Relaxed surfaces of Co5Ni (P-62m)

Miller indices refer to the conventional cell with roughly a = 4.3 Å, c = 4.0 Å. A slab's termination, or an adsorbate's site, needn't be the most stable one. Unless it was free, the lattice is the bulk crystal's, which may come from another functional.

A (0001) slab (15 Co and 3 Ni atoms, net moment 29.2 μB), relaxed in r2SCAN with the first 6 atoms held:
18
Lattice="4.2865 0 0 -2.1432 3.7122 0 0 0 24.0113" pbc="T T F"
Ni 0 0 11.007
Co 2.143 1.237 11.007
Co 0 2.475 11.007
Co 1.428 0 13.005
Co -0.714 1.237 13.005
Co 1.429 2.476 13.005
Ni 0 0 7.001
Co 2.143 1.237 7.076
Co 0 2.475 7.076
Co 1.427 0 8.983
Co -0.713 1.236 8.983
Co 1.43 2.477 8.983
Ni 0 0 15.016
Co 2.143 1.237 15.025
Co 0 2.475 15.025
Co 1.426 0 16.97
Co -0.713 1.235 16.97
Co 1.43 2.477 16.97

A (11-20) slab (25 Co and 5 Ni atoms, net moment 49.2 μB), relaxed in r2SCAN with the first 12 atoms held:
30
Lattice="3.9965 0 0 0 7.4244 0 0 0 23.3082" pbc="T T F"
Co 0 1.237 9.868
Ni 0 3.712 9.868
Co 0 6.187 9.868
Co 1.998 1.237 11.298
Co 1.998 3.712 11.296
Co 1.998 6.188 11.298
Ni 0 0 12.012
Co 0 2.475 12.012
Co 0 4.95 12.012
Co 1.998 0 13.44
Co 1.998 2.476 13.441
Co 1.998 4.949 13.441
Co 1.998 1.22 7.109
Co 1.998 3.712 7.081
Co 1.998 6.204 7.109
Ni 0 0 7.669
Co 0 2.474 7.725
Co 0 4.951 7.725
Co 1.998 2.482 9.142
Co 1.998 4.943 9.142
Co 1.998 0 9.155
Co 0 1.251 14.169
Ni 0 3.712 14.153
Co 0 6.173 14.169
Co 1.998 1.223 15.601
Co 1.998 3.712 15.589
Co 1.998 6.202 15.601
Co 0 2.46 16.205
Co 0 4.964 16.205
Ni 0 0 16.279

A (11-21) slab (30 Co and 6 Ni atoms, net moment 58.8 μB), relaxed in r2SCAN with the first 12 atoms held:
36
Lattice="5.8606 0 0 1.1578 5.7451 0 0 0 23.7791" pbc="T T F"
Ni 1.158 0.948 10.788
Co 5.451 2.863 10.788
Co 3.883 4.778 10.788
Co 3.565 1.32 11.103
Co 1.998 3.234 11.103
Co 6.291 5.15 11.102
Co 5.451 1.264 12.676
Ni 3.883 3.179 12.676
Co 2.316 5.094 12.676
Co 1.998 1.636 12.99
Co 6.29 3.551 12.992
Co 4.724 5.465 12.992
Ni 2.782 2.277 7.025
Co 4.238 0.292 7.053
Co 1.123 4.097 7.053
Co 0.926 0.758 7.27
Co 5.149 2.611 7.349
Co 3.577 4.532 7.349
Co 2.729 0.642 8.903
Co 1.168 2.548 8.903
Ni 5.438 4.452 8.906
Co 5.146 0.999 9.177
Co 3.565 2.918 9.211
Co 1.996 4.848 9.177
Co 3.879 1.572 14.585
Co 2.307 3.492 14.585
Ni 6.6 5.403 14.578
Co 1.992 0.05 14.879
Co 0.443 1.943 14.879
Co 4.713 3.858 14.887
Co 6.561 3.763 16.427
Co 4.985 5.688 16.427
Ni 2.324 1.902 16.475
Co 0.444 0.363 16.715
Co 4.751 2.238 16.734
Co 3.132 4.215 16.734

A (21-30) slab (40 Co and 8 Ni atoms, net moment 78.9 μB), relaxed in r2SCAN with the first 18 atoms held:
48
Lattice="3.9965 0 0 0 11.341 0 0 0 25.2455" pbc="T T F"
Co 1.998 3.511 10.753
Co 0 7.291 10.752
Co 1.998 1.08 11.219
Ni 0 4.86 11.22
Co 0 2.43 11.688
Co 1.998 9.99 11.688
Co 0 0 12.155
Co 1.998 7.561 12.156
Co 1.998 5.13 12.622
Ni 0 8.911 12.623
Co 1.998 2.7 13.091
Co 0 6.481 13.091
Co 1.998 0.271 13.559
Co 0 4.05 13.559
Ni 0 1.62 14.026
Co 1.998 9.181 14.025
Co 1.998 6.75 14.494
Co 0 10.531 14.494
Co 1.998 0.304 7.108
Co 0 1.578 7.575
Co 1.998 9.182 7.588
Co 0 10.537 7.943
Co 1.998 6.769 8.047
Ni 0 8.077 8.361
Co 1.998 4.288 8.452
Co 1.998 1.906 8.838
Co 0 5.656 8.881
Co 0 3.272 9.318
Co 1.998 10.808 9.344
Ni 0 0.817 9.823
Co 1.998 8.37 9.821
Co 1.998 5.93 10.273
Co 0 9.72 10.281
Co 1.998 4.324 14.961
Co 0 8.099 14.992
Co 1.998 1.869 15.426
Ni 0 5.667 15.431
Co 0 3.245 15.883
Co 1.998 10.72 15.949
Co 0 0.763 16.386
Co 1.998 8.358 16.392
Co 1.998 5.937 16.848
Ni 0 9.717 16.859
Co 0 7.279 17.225
Co 1.998 3.529 17.295
Co 1.998 1.142 17.673
Co 0 4.806 17.67
Ni 0 2.394 18.156
